Relaxed surfaces of MoTe2 (P63/mmc)

Miller indices refer to the conventional cell with roughly a = 3.5 Å, c = 14.3 Å. A slab's termination, or an adsorbate's site, needn't be the most stable one. Unless it was free, the lattice is the bulk crystal's, which may come from another functional.

A (0001) slab (2 Mo and 4 Te atoms), relaxed in r2SCAN+rVV10:
6
Lattice="3.5468 0 0 -1.7734 3.0716 0 0 0 25.4115" pbc="T T F"
Te 0 2.048 7.29
Mo 0 0 9.082
Te 0 2.048 10.874
Te 1.773 1.024 14.537
Mo 0 0 16.329
Te 1.773 1.024 18.122
